Relaxed surfaces of Ga2AlO6Ir (P21/m)

Miller indices refer to the conventional cell with roughly a = 12.2 Å, b = 3.1 Å, c = 5.8 Å, beta = 103.1°. A slab's termination, or an adsorbate's site, needn't be the most stable one. Unless it was free, the lattice is the bulk crystal's, which may come from another functional.

A (100) slab with H added as an adsorbate (4 Al, 8 Ga, 1 H, 4 Ir and 24 O atoms, net moment 0.7 μB), relaxed in r2SCAN with the first 26 atoms held:
41
Lattice="-6.1247 0 0 -3.0624 -5.798 0 0 0 24.509" pbc="T T F"
O -6.89 -3.393 5.953
O -3.828 -3.393 5.953
O -3.828 -0.992 5.959
O -0.766 -0.992 5.959
Al -5.359 -2.195 6.207
Al -2.297 -2.195 6.207
Ga -6.89 -5.089 6.753
Ga -3.828 -5.089 6.753
O -8.422 -5.094 7.793
O -5.359 -5.094 7.793
O -5.359 -2.203 8.019
O -2.297 -2.203 8.019
Ga -6.89 -2.062 9.012
Ga -3.828 -2.062 9.012
Ir -8.422 -5 9.867
Ir -5.359 -5 9.867
O -3.828 -0.509 9.949
O -0.766 -0.509 9.949
O -6.89 -3.598 10.082
O -3.828 -3.598 10.082
O -8.422 -4.807 11.927
O -5.359 -4.807 11.927
Ir -6.89 -3.405 12.142
Ir -3.828 -3.405 12.142
O -5.359 -2.098 12.06
O -2.297 -2.098 12.06
Ga -5.359 -0.55 13.003
Ga -2.297 -0.533 12.996
O -3.831 -0.407 14.043
O -0.763 -0.407 14.043
O -6.863 -3.339 14.225
O -3.856 -3.34 14.226
Ga -2.297 -3.274 15.165
Ga -5.36 -3.351 15.34
Al -3.75 -0.527 15.845
Al -0.843 -0.527 15.845
O -5.36 -5.087 16.134
O -2.296 -1.683 16.12
O -5.359 -1.562 16.091
O -8.426 -4.933 16.253
H -8.425 -4.672 17.194

A (100) slab with H added as an adsorbate (4 Al, 8 Ga, 1 H, 4 Ir and 24 O atoms, net moment 1 μB), relaxed in r2SCAN with the first 26 atoms held:
41
Lattice="-6.1247 0 0 -3.0624 -5.798 0 0 0 24.509" pbc="T T F"
O -6.89 -3.393 5.953
O -3.828 -3.393 5.953
O -3.828 -0.992 5.959
O -0.766 -0.992 5.959
Al -5.359 -2.195 6.207
Al -2.297 -2.195 6.207
Ga -6.89 -5.089 6.753
Ga -3.828 -5.089 6.753
O -8.422 -5.094 7.793
O -5.359 -5.094 7.793
O -5.359 -2.203 8.019
O -2.297 -2.203 8.019
Ga -6.89 -2.062 9.012
Ga -3.828 -2.062 9.012
Ir -8.422 -5 9.867
Ir -5.359 -5 9.867
O -3.828 -0.509 9.949
O -0.766 -0.509 9.949
O -6.89 -3.598 10.082
O -3.828 -3.598 10.082
O -8.422 -4.807 11.927
O -5.359 -4.807 11.927
Ir -6.89 -3.405 12.142
Ir -3.828 -3.405 12.142
O -5.359 -2.098 12.06
O -2.297 -2.098 12.06
Ga -5.383 -0.549 13.049
Ga -2.273 -0.549 13.049
O -3.828 -0.413 13.958
O -0.766 -0.424 14.048
O -3.828 -3.371 14.161
O -6.89 -3.328 14.162
Ga -5.359 -3.349 15.242
Ga -2.297 -3.349 15.241
Al -3.828 -0.437 15.789
O -8.373 -5.026 15.999
O -5.408 -5.026 15.999
O -5.308 -1.658 15.974
O -2.348 -1.658 15.974
Al -0.766 -0.44 15.975
H -0.765 -0.493 17.689

A (100) slab with H added as an adsorbate (4 Al, 8 Ga, 1 H, 4 Ir and 24 O atoms, net moment 1 μB), relaxed in r2SCAN with the first 26 atoms held:
41
Lattice="-6.1247 0 0 -3.0624 -5.798 0 0 0 24.509" pbc="T T F"
O -6.89 -3.393 5.953
O -3.828 -3.393 5.953
O -3.828 -0.992 5.959
O -0.766 -0.992 5.959
Al -5.359 -2.195 6.207
Al -2.297 -2.195 6.207
Ga -6.89 -5.089 6.753
Ga -3.828 -5.089 6.753
O -8.422 -5.094 7.793
O -5.359 -5.094 7.793
O -5.359 -2.203 8.019
O -2.297 -2.203 8.019
Ga -6.89 -2.062 9.012
Ga -3.828 -2.062 9.012
Ir -8.422 -5 9.867
Ir -5.359 -5 9.867
O -3.828 -0.509 9.949
O -0.766 -0.509 9.949
O -6.89 -3.598 10.082
O -3.828 -3.598 10.082
O -8.422 -4.807 11.927
O -5.359 -4.807 11.927
Ir -6.89 -3.405 12.142
Ir -3.828 -3.405 12.142
O -5.359 -2.098 12.06
O -2.297 -2.098 12.06
Ga -5.357 -0.549 13.038
Ga -2.299 -0.549 13.038
O -0.766 -0.483 13.967
O -3.828 -0.376 13.964
O -6.89 -3.364 14.069
O -3.827 -3.38 14.187
Ga -5.464 -3.369 15.392
Ga -2.19 -3.369 15.394
Al -3.828 -0.454 15.804
Al -0.765 -0.46 15.804
O -8.488 -5.109 16.018
O -5.292 -5.109 16.017
O -5.291 -1.615 15.976
O -2.365 -1.615 15.977
H -6.89 -3.361 16.422

A (100) slab (4 Al, 8 Ga, 4 Ir and 24 O atoms), relaxed in HSE06+D4 with the first 26 atoms held:
40
Lattice="-6.1247 0 0 -3.0624 -5.798 0 0 0 24.509" pbc="T T F"
O -6.89 -3.393 5.953
O -3.828 -3.393 5.953
O -3.828 -0.992 5.959
O -0.766 -0.992 5.959
Al -5.359 -2.195 6.207
Al -2.297 -2.195 6.207
Ga -6.89 -5.089 6.753
Ga -3.828 -5.089 6.753
O -8.422 -5.094 7.793
O -5.359 -5.094 7.793
O -5.359 -2.203 8.019
O -2.297 -2.203 8.019
Ga -6.89 -2.062 9.012
Ga -3.828 -2.062 9.012
Ir -8.422 -5 9.867
Ir -5.359 -5 9.867
O -3.828 -0.509 9.949
O -0.766 -0.509 9.949
O -6.89 -3.598 10.082
O -3.828 -3.598 10.082
O -8.422 -4.807 11.927
O -5.359 -4.807 11.927
Ir -6.89 -3.405 12.142
Ir -3.828 -3.405 12.142
O -5.359 -2.098 12.06
O -2.297 -2.098 12.06
Ga -5.359 -0.545 12.972
Ga -2.297 -0.545 12.972
O -3.828 -0.405 13.954
O -0.766 -0.405 13.954
O -6.89 -3.316 14.191
O -3.828 -3.316 14.191
Ga -5.359 -3.317 15.217
Ga -2.297 -3.317 15.217
Al -3.828 -0.411 15.753
Al -0.766 -0.411 15.753
O -8.422 -5.012 16.012
O -5.359 -5.012 16.012
O -5.359 -1.613 16
O -2.297 -1.613 16

A (100) slab with H added as an adsorbate (4 Al, 8 Ga, 1 H, 4 Ir and 24 O atoms), relaxed in HSE06+D4 with the first 26 atoms held:
41
Lattice="-6.1247 0 0 -3.0624 -5.798 0 0 0 24.509" pbc="T T F"
O -6.89 -3.393 5.953
O -3.828 -3.393 5.953
O -3.828 -0.992 5.959
O -0.766 -0.992 5.959
Al -5.359 -2.195 6.207
Al -2.297 -2.195 6.207
Ga -6.89 -5.089 6.753
Ga -3.828 -5.089 6.753
O -8.422 -5.094 7.793
O -5.359 -5.094 7.793
O -5.359 -2.203 8.019
O -2.297 -2.203 8.019
Ga -6.89 -2.062 9.012
Ga -3.828 -2.062 9.012
Ir -8.422 -5 9.867
Ir -5.359 -5 9.867
O -3.828 -0.509 9.949
O -0.766 -0.509 9.949
O -6.89 -3.598 10.082
O -3.828 -3.598 10.082
O -8.422 -4.807 11.927
O -5.359 -4.807 11.927
Ir -6.89 -3.405 12.142
Ir -3.828 -3.405 12.142
O -5.359 -2.098 12.06
O -2.297 -2.098 12.06
Ga -5.359 -0.55 12.984
Ga -2.296 -0.534 12.976
O -3.83 -0.412 14.002
O -0.763 -0.412 14.002
O -6.867 -3.35 14.193
O -3.852 -3.35 14.193
Ga -2.297 -3.279 15.135
Ga -5.359 -3.35 15.294
Al -3.748 -0.525 15.802
Al -0.845 -0.524 15.802
O -5.359 -1.567 16.027
O -5.36 -5.082 16.076
O -2.296 -1.679 16.058
O -8.424 -4.933 16.207
H -8.423 -4.695 17.15
